Relaxed structures: R-3m Bi2Te2Se(0001) on R-3m Bi2Te3(0001)

1 cell of Bi2Te2Se(0001) on 1 of Bi2Te3(0001), with [2-1-10] along [1-210]; the film is strained by +2.0% and +2.0% in the plane and −1.2% along its normal. The learned potential PET-MAD placed the film on the substrate, for up to three pairs of terminations. DFT then relaxed up to 6 Å on each side of the interface, with the rest of the substrate held and the rest of the film rigid, and the same atoms of each slab alone.

The interface (12 Bi, 3 Se and 15 Te atoms), relaxed in r2SCAN+rVV10:
30
Lattice="4.3932 0 0 -2.1966 3.8046 0 0 0 72" pbc="T T F"
Te 0.007 0.005 6.537
Bi 2.203 1.273 8.244
Te 0.003 2.54 10.308
Bi 0 0 12.344
Te 2.197 1.268 14.063
Te 0 2.536 17.076
Bi 0 0 18.795
Te 2.197 1.268 20.833
Bi 0 2.536 22.871
Te 0 0 24.59
Te 2.197 1.268 27.603
Bi 0 2.536 29.322
Te 2.19 3.803 31.371
Bi 2.182 1.26 33.413
Te -0.012 2.531 35.123
Te 2.181 3.801 38.092
Bi 2.177 1.262 39.799
Se -0.02 2.531 41.601
Bi 2.167 3.796 43.401
Te 2.167 1.259 45.122
Te -0.03 2.528 48.231
Bi 2.167 3.796 49.952
Se 2.167 1.259 51.771
Bi -0.03 2.527 53.592
Te 2.167 3.796 55.312
Te 2.167 1.26 58.422
Bi -0.03 2.528 60.142
Se 2.166 3.802 61.935
Bi 2.166 1.266 63.753
Te -0.029 2.537 65.463

The strained slab of R-3m Bi2Te2Se(0001) alone (6 Bi, 3 Se and 6 Te atoms), relaxed in r2SCAN+rVV10:
15
Lattice="4.3932 0 0 -2.1966 3.8046 0 0 0 40.96" pbc="T T F"
Te 2.174 3.8 6.793
Bi 2.173 1.265 8.501
Se -0.025 2.531 10.312
Bi 2.167 3.796 12.105
Te 2.167 1.259 13.826
Te -0.03 2.528 16.936
Bi 2.167 3.796 18.656
Se 2.167 1.259 20.475
Bi -0.03 2.527 22.296
Te 2.167 3.796 24.016
Te 2.167 1.26 27.126
Bi -0.03 2.528 28.846
Se 2.166 3.802 30.639
Bi 2.166 1.266 32.457
Te -0.029 2.537 34.167
